Relaxed surfaces of ZrZnGa22As24 (I-4m2)

Miller indices refer to the conventional cell with roughly a = 8.0 Å, c = 34.2 Å. A slab's termination, or an adsorbate's site, needn't be the most stable one. Unless it was free, the lattice is the bulk crystal's, which may come from another functional.

A (100) slab (48 As, 44 Ga, 2 Zn and 2 Zr atoms), relaxed in RPBE with the first 48 atoms held:
96
Lattice="8.233 0 0 0 34.9523 0 0 0 21.2596" pbc="T T F"
As 4.117 1.251 6.115
As 0 1.357 6.112
As 0 18.732 6.138
As 4.117 30.296 6.124
As 0 7.069 6.155
As 4.117 7.065 6.158
As 4.117 12.849 6.164
As 0 12.881 6.194
As 4.117 18.71 6.224
As 0 24.547 6.159
As 4.117 24.53 6.158
As 0 30.336 6.16
Ga 2.1 2.503 6.83
Ga 6.133 2.503 6.83
Ga 2.059 8.287 6.802
Ga 6.174 8.287 6.802
Ga 2.026 19.912 6.829
Ga 6.207 19.912 6.829
Ga 2.063 25.754 6.815
Ga 6.17 25.754 6.815
Ga 2.078 31.524 6.794
Ga 6.155 31.524 6.794
Ga 2.078 14.091 6.853
Ga 6.155 14.091 6.853
Zr 0 0 8.393
Ga 4.117 0.103 8.393
As 2.049 4.399 8.393
As 6.184 4.399 8.393
Ga 0 5.85 8.393
Ga 4.117 5.837 8.393
As 2.061 10.183 8.393
As 6.172 10.183 8.393
Ga 0 11.622 8.393
Ga 4.117 11.64 8.393
As 2.023 16.023 8.393
As 6.21 16.023 8.393
Ga 4.117 17.374 8.393
Zn 0 17.476 8.393
As 2.047 21.873 8.393
As 6.186 21.873 8.393
Ga 0 23.33 8.393
Ga 4.117 23.309 8.393
As 2.061 27.664 8.393
As 6.172 27.664 8.393
Ga 0 29.102 8.393
Ga 4.117 29.119 8.393
As 2.143 33.422 8.393
As 6.09 33.422 8.393
As 4.117 7.301 10.45
Ga 2.083 14.58 10.45
Ga 6.15 14.58 10.45
As 4.117 18.953 10.42
As 0 19.056 10.382
As 0 30.586 10.426
As 4.117 1.425 10.515
Ga 2.113 2.938 10.522
Ga 6.12 2.938 10.522
As 0 7.295 10.457
Ga 2.058 8.77 10.526
Ga 6.175 8.77 10.526
As 0 13.122 10.486
As 4.117 13.088 10.495
Ga 2.06 20.489 10.526
Ga 6.173 20.489 10.526
As 0 24.769 10.479
As 4.117 24.79 10.455
As 4.117 30.593 10.455
As 0 1.477 10.581
Ga 2.054 26.26 10.554
Ga 6.179 26.26 10.554
Ga 2.055 32.056 10.665
Ga 6.178 32.056 10.665
Ga 0 5.392 12.036
Ga 4.117 5.416 12.047
Ga 0 17.259 11.998
Ga 0 11.225 12.061
Ga 4.117 11.192 12.074
Ga 0 22.883 12.101
Ga 4.117 22.936 12.081
Ga 0 28.728 12.052
Ga 4.117 28.71 12.06
Zn 4.117 34.477 12.131
Ga 0 34.412 12.163
As 2.114 16.054 12.558
As 6.119 16.054 12.558
As 2.063 4.195 12.722
As 6.17 4.195 12.722
As 2.049 9.989 12.743
As 6.184 9.989 12.743
Zr 4.117 17.682 12.686
As 2.089 21.68 12.766
As 6.145 21.68 12.766
As 2.054 27.508 12.751
As 6.179 27.508 12.751
As 2.067 33.279 12.812
As 6.166 33.279 12.812

A (100) slab (48 As, 44 Ga, 2 Zn and 2 Zr atoms), relaxed in RPBE with the first 48 atoms held:
96
Lattice="8.233 0 0 0 34.9523 0 0 0 21.2596" pbc="T T F"
As 2.064 4.169 6.079
As 6.169 4.169 6.079
As 2.055 9.955 6.07
As 6.178 9.955 6.07
As 2.073 21.633 6.058
As 6.16 21.633 6.058
As 2.055 27.435 6.074
As 6.178 27.435 6.074
As 2.066 33.241 6.08
As 6.167 33.241 6.08
As 2.135 15.977 6.227
As 6.098 15.977 6.227
Zr 4.117 17.643 6.165
Ga 0 5.371 6.739
Ga 4.117 5.399 6.723
Ga 0 11.181 6.729
Ga 4.117 11.167 6.729
Ga 0 17.14 6.721
Ga 0 22.863 6.696
Ga 4.117 22.87 6.722
Ga 4.117 28.647 6.718
Ga 0 28.664 6.724
Ga 0 34.387 6.69
Zn 4.117 34.452 6.704
As 0 1.53 8.223
Ga 2.055 32.004 8.247
Ga 6.178 32.004 8.247
As 4.117 1.453 8.273
Ga 2.12 2.948 8.311
Ga 6.113 2.948 8.311
As 0 7.288 8.305
As 4.117 7.293 8.311
Ga 2.056 8.738 8.306
Ga 6.177 8.738 8.306
As 0 13.08 8.319
As 4.117 13.078 8.299
As 0 18.929 8.343
Ga 1.997 20.424 8.305
Ga 6.236 20.424 8.305
As 0 24.769 8.306
As 4.117 24.765 8.311
Ga 2.06 26.214 8.31
Ga 6.173 26.214 8.31
As 0 30.554 8.318
As 4.117 30.556 8.297
Ga 2.061 14.528 8.37
Ga 6.172 14.528 8.37
As 4.117 19.006 8.393
Ga 4.117 0.154 10.429
As 2.061 4.464 10.351
As 6.172 4.464 10.351
As 2.057 10.222 10.357
As 6.176 10.222 10.357
As 2.015 16.04 10.368
As 6.218 16.04 10.368
As 2.048 21.85 10.378
As 6.185 21.85 10.378
Ga 0 23.327 10.443
Ga 4.117 23.311 10.434
As 2.059 27.66 10.382
As 6.174 27.66 10.382
Ga 0 29.13 10.426
Ga 4.117 29.133 10.422
As 2.121 33.48 10.389
As 6.112 33.48 10.389
Zr 0 0.108 10.495
Ga 0 5.928 10.472
Ga 4.117 5.926 10.467
Ga 0 11.692 10.487
Ga 4.117 11.693 10.469
Ga 4.117 17.391 10.487
Zn 0 17.542 10.545
Ga 2.078 14.146 11.945
Ga 6.155 14.146 11.945
Ga 2.109 2.609 11.957
Ga 6.124 2.609 11.957
Ga 2.059 8.368 11.987
Ga 6.174 8.368 11.987
Ga 2.028 19.937 11.988
Ga 6.206 19.937 11.988
Ga 2.062 25.763 11.97
Ga 6.171 25.763 11.97
Ga 2.074 31.576 11.977
Ga 6.159 31.576 11.977
As 4.117 18.738 12.624
As 4.117 24.545 12.649
As 0 30.386 12.632
As 4.117 1.339 12.68
As 0 1.507 12.737
As 0 7.158 12.678
As 4.117 7.155 12.675
As 4.117 12.912 12.672
As 0 12.95 12.656
As 0 24.562 12.654
As 4.117 30.351 12.658
As 0 18.793 12.751

A (100) slab with H added as an adsorbate (48 As, 44 Ga, 1 H, 2 Zn and 2 Zr atoms), relaxed in RPBE with the first 48 atoms held:
97
Lattice="8.233 0 0 0 34.9523 0 0 0 21.2596" pbc="T T F"
As 4.117 1.251 6.115
As 0 1.357 6.112
As 0 18.732 6.138
As 4.117 30.296 6.124
As 0 7.069 6.155
As 4.117 7.065 6.158
As 4.117 12.849 6.164
As 0 12.881 6.194
As 4.117 18.71 6.224
As 0 24.547 6.159
As 4.117 24.53 6.158
As 0 30.336 6.16
Ga 2.1 2.503 6.83
Ga 6.133 2.503 6.83
Ga 2.059 8.287 6.802
Ga 6.174 8.287 6.802
Ga 2.026 19.912 6.829
Ga 6.207 19.912 6.829
Ga 2.063 25.754 6.815
Ga 6.17 25.754 6.815
Ga 2.078 31.524 6.794
Ga 6.155 31.524 6.794
Ga 2.078 14.091 6.853
Ga 6.155 14.091 6.853
Zr 0 0 8.393
Ga 4.117 0.103 8.393
As 2.049 4.399 8.393
As 6.184 4.399 8.393
Ga 0 5.85 8.393
Ga 4.117 5.837 8.393
As 2.061 10.183 8.393
As 6.172 10.183 8.393
Ga 0 11.622 8.393
Ga 4.117 11.64 8.393
As 2.023 16.023 8.393
As 6.21 16.023 8.393
Ga 4.117 17.374 8.393
Zn 0 17.476 8.393
As 2.047 21.873 8.393
As 6.186 21.873 8.393
Ga 0 23.33 8.393
Ga 4.117 23.309 8.393
As 2.061 27.664 8.393
As 6.172 27.664 8.393
Ga 0 29.102 8.393
Ga 4.117 29.119 8.393
As 2.143 33.422 8.393
As 6.09 33.422 8.393
As 4.117 7.306 10.445
As 0.002 13.109 10.433
As 4.114 18.93 10.425
As 8.23 18.971 10.436
As 0 30.575 10.432
As 4.117 1.433 10.509
Ga 2.114 2.958 10.524
Ga 6.119 2.958 10.524
As 0 7.302 10.451
Ga 2.059 8.784 10.529
Ga 6.174 8.783 10.53
As 4.117 13.104 10.456
Ga 2.068 14.615 10.497
Ga 6.168 14.61 10.493
Ga 2.061 20.459 10.526
Ga 6.167 20.459 10.526
As 0 24.779 10.462
As 4.116 24.777 10.454
Ga 2.059 26.252 10.541
Ga 6.173 26.252 10.54
As 4.117 30.583 10.46
As 0 1.49 10.573
Ga 2.056 32.049 10.653
Ga 6.177 32.049 10.653
Ga 0 5.408 12.033
Ga 4.117 5.432 12.047
Ga 0 11.242 12.036
Ga 4.117 11.219 12.044
Ga 0.002 17.129 12.054
Ga 4.113 22.908 12.081
Ga 8.231 22.893 12.075
Ga 0 28.708 12.056
Ga 4.116 28.693 12.066
Ga 0 34.439 12.138
Zn 4.117 34.497 12.118
Zr 4.123 17.417 12.642
As 2.063 4.205 12.721
As 6.17 4.205 12.721
As 2.053 10.005 12.732
As 6.181 10.005 12.733
As 2.008 15.826 12.687
As 6.233 15.82 12.684
As 2.064 21.684 12.742
As 6.164 21.684 12.742
As 2.055 27.491 12.745
As 6.178 27.491 12.745
As 2.06 33.276 12.802
As 6.173 33.275 12.802
H 4.129 18.385 14.229

A (100) slab with H added as an adsorbate (48 As, 44 Ga, 1 H, 2 Zn and 2 Zr atoms, net moment 0.9 μB), relaxed in RPBE with the first 48 atoms held:
97
Lattice="8.233 0 0 0 34.9523 0 0 0 21.2596" pbc="T T F"
As 4.117 1.251 6.115
As 0 1.357 6.112
As 0 18.732 6.138
As 4.117 30.296 6.124
As 0 7.069 6.155
As 4.117 7.065 6.158
As 4.117 12.849 6.164
As 0 12.881 6.194
As 4.117 18.71 6.224
As 0 24.547 6.159
As 4.117 24.53 6.158
As 0 30.336 6.16
Ga 2.1 2.503 6.83
Ga 6.133 2.503 6.83
Ga 2.059 8.287 6.802
Ga 6.174 8.287 6.802
Ga 2.026 19.912 6.829
Ga 6.207 19.912 6.829
Ga 2.063 25.754 6.815
Ga 6.17 25.754 6.815
Ga 2.078 31.524 6.794
Ga 6.155 31.524 6.794
Ga 2.078 14.091 6.853
Ga 6.155 14.091 6.853
Zr 0 0 8.393
Ga 4.117 0.103 8.393
As 2.049 4.399 8.393
As 6.184 4.399 8.393
Ga 0 5.85 8.393
Ga 4.117 5.837 8.393
As 2.061 10.183 8.393
As 6.172 10.183 8.393
Ga 0 11.622 8.393
Ga 4.117 11.64 8.393
As 2.023 16.023 8.393
As 6.21 16.023 8.393
Ga 4.117 17.374 8.393
Zn 0 17.476 8.393
As 2.047 21.873 8.393
As 6.186 21.873 8.393
Ga 0 23.33 8.393
Ga 4.117 23.309 8.393
As 2.061 27.664 8.393
As 6.172 27.664 8.393
Ga 0 29.102 8.393
Ga 4.117 29.119 8.393
As 2.143 33.422 8.393
As 6.09 33.422 8.393
As 4.115 7.312 10.439
As 8.231 7.305 10.448
As 4.116 18.939 10.421
As 0 19.037 10.399
As 8.21 30.576 10.444
As 4.119 1.487 10.489
As 8.211 1.563 10.54
Ga 6.105 3.025 10.534
Ga 2.056 8.785 10.523
Ga 6.174 8.785 10.522
As 0 13.126 10.469
As 4.116 13.095 10.482
Ga 2.082 14.593 10.459
Ga 6.151 14.593 10.459
Ga 2.064 20.46 10.517
Ga 6.169 20.46 10.517
As 0 24.761 10.481
As 4.116 24.781 10.462
Ga 2.052 26.235 10.546
Ga 6.181 26.236 10.546
As 4.132 30.556 10.489
Ga 2.056 31.96 10.489
Ga 2.113 3.01 10.559
Ga 6.171 32.066 10.615
Ga -0.001 11.238 12.042
Ga 0 17.232 12.031
Ga 8.061 34.541 12.031
Ga 8.227 5.436 12.05
Ga 4.113 5.464 12.062
Ga 4.116 11.205 12.055
Ga 0 22.857 12.098
Ga 4.116 22.911 12.089
Ga 0 28.694 12.068
Ga 4.114 28.651 12.074
Zn 4.38 34.642 12.131
As 2.088 33.607 12.398
As 2.118 16.026 12.556
As 6.115 16.026 12.556
As 6.162 4.233 12.748
As 2.049 9.995 12.733
As 6.183 9.995 12.733
Zr 4.116 17.645 12.7
As 2.061 4.238 12.757
As 2.086 21.668 12.756
As 6.147 21.668 12.756
As 2.045 27.479 12.762
As 6.185 27.479 12.758
As 6.208 33.23 12.859
H 1.89 32.632 13.559

A (100) slab with H added as an adsorbate (48 As, 44 Ga, 1 H, 2 Zn and 2 Zr atoms), relaxed in RPBE with the first 48 atoms held:
97
Lattice="8.233 0 0 0 34.9523 0 0 0 21.2596" pbc="T T F"
As 4.117 1.251 6.115
As 0 1.357 6.112
As 0 18.732 6.138
As 4.117 30.296 6.124
As 0 7.069 6.155
As 4.117 7.065 6.158
As 4.117 12.849 6.164
As 0 12.881 6.194
As 4.117 18.71 6.224
As 0 24.547 6.159
As 4.117 24.53 6.158
As 0 30.336 6.16
Ga 2.1 2.503 6.83
Ga 6.133 2.503 6.83
Ga 2.059 8.287 6.802
Ga 6.174 8.287 6.802
Ga 2.026 19.912 6.829
Ga 6.207 19.912 6.829
Ga 2.063 25.754 6.815
Ga 6.17 25.754 6.815
Ga 2.078 31.524 6.794
Ga 6.155 31.524 6.794
Ga 2.078 14.091 6.853
Ga 6.155 14.091 6.853
Zr 0 0 8.393
Ga 4.117 0.103 8.393
As 2.049 4.399 8.393
As 6.184 4.399 8.393
Ga 0 5.85 8.393
Ga 4.117 5.837 8.393
As 2.061 10.183 8.393
As 6.172 10.183 8.393
Ga 0 11.622 8.393
Ga 4.117 11.64 8.393
As 2.023 16.023 8.393
As 6.21 16.023 8.393
Ga 4.117 17.374 8.393
Zn 0 17.476 8.393
As 2.047 21.873 8.393
As 6.186 21.873 8.393
Ga 0 23.33 8.393
Ga 4.117 23.309 8.393
As 2.061 27.664 8.393
As 6.172 27.664 8.393
Ga 0 29.102 8.393
Ga 4.117 29.119 8.393
As 2.143 33.422 8.393
As 6.09 33.422 8.393
As 4.116 7.305 10.446
As 0 18.901 10.435
As 4.117 18.898 10.441
As 0 30.579 10.43
As 4.116 1.431 10.511
Ga 2.114 2.952 10.524
Ga 6.119 2.952 10.523
As -0.001 7.301 10.453
Ga 2.058 8.781 10.527
Ga 6.174 8.78 10.527
As 4.116 13.108 10.465
As 8.232 13.129 10.461
Ga 2.074 14.616 10.482
Ga 6.157 14.618 10.483
Ga 2.018 20.414 10.499
Ga 6.216 20.415 10.499
As 0.001 24.759 10.48
As 4.117 24.776 10.457
Ga 2.056 26.25 10.547
Ga 6.178 26.249 10.547
As 4.117 30.586 10.458
As 0 1.487 10.575
Ga 2.056 32.05 10.658
Ga 6.177 32.05 10.658
Ga 0 5.401 12.03
Ga 4.116 5.426 12.045
Ga 4.116 11.221 12.045
Ga 8.231 11.241 12.04
Ga 4.117 22.879 12.047
Ga 0 22.846 12.081
Ga 0 28.715 12.054
Ga 4.117 28.699 12.065
Ga 0 34.435 12.145
Zn 4.117 34.493 12.123
As 2.097 16.074 12.506
As 6.129 16.063 12.514
Ga 8.225 17.553 12.536
As 2.063 4.202 12.721
As 6.17 4.202 12.721
As 2.051 10.008 12.73
As 6.179 10.006 12.731
Zr 4.114 17.601 12.75
As 2.081 21.646 12.731
As 6.153 21.648 12.732
As 2.054 27.499 12.747
As 6.179 27.499 12.747
As 2.061 33.277 12.805
As 6.172 33.277 12.805
H 8.229 18.345 13.912
